Relaxed crystal structures

Zr7Pt10 (Cmce), relaxed in r2SCAN:
{"group": "Cmce", "cell": {"a": 13.208, "b": 9.668, "c": 9.643}, "sites": [["Zr", "4a", 0, 0, 0], ["Zr", "8d", 0.3105, 0, 0], ["Zr", "8e", 0.25, 0.2499, 0.25], ["Zr", "8f", 0, 0.1817, 0.318], ["Pt", "8f", 0, 0.1076, 0.6083], ["Pt", "16g", 0.1462, 0.0025, 0.2082], ["Pt", "16g", 0.1459, 0.2095, 0.9986]]}

Zr7Pt10H (Cmce), no spin, relaxed in r2SCAN:
{"group": "Cmce", "cell": {"a": 13.111, "b": 9.751, "c": 9.72}, "sites": [["Zr", "4a", 0, 0, 0], ["Zr", "8d", 0.3089, 0, 0], ["Zr", "8e", 0.25, 0.2486, 0.25], ["Zr", "8f", 0, 0.1734, 0.3255], ["Pt", "8f", 0, 0.1292, 0.631], ["Pt", "16g", 0.1474, 0.0022, 0.2057], ["Pt", "16g", 0.1468, 0.2081, 0.9986], ["H", "4b", 0.5, 0, 0]]}

Zr7Pt10 (Cmce), relaxed in MS2:
{"group": "Cmce", "cell": {"a": 13.109, "b": 9.61, "c": 9.596}, "sites": [["Zr", "4a", 0, 0, 0], ["Zr", "8d", 0.3103, 0, 0], ["Zr", "8e", 0.25, 0.2486, 0.25], ["Zr", "8f", 0, 0.183, 0.3166], ["Pt", "8f", 0, 0.1075, 0.6073], ["Pt", "16g", 0.146, -0.0005, 0.2083], ["Pt", "16g", 0.146, 0.2091, 1.0008]]}
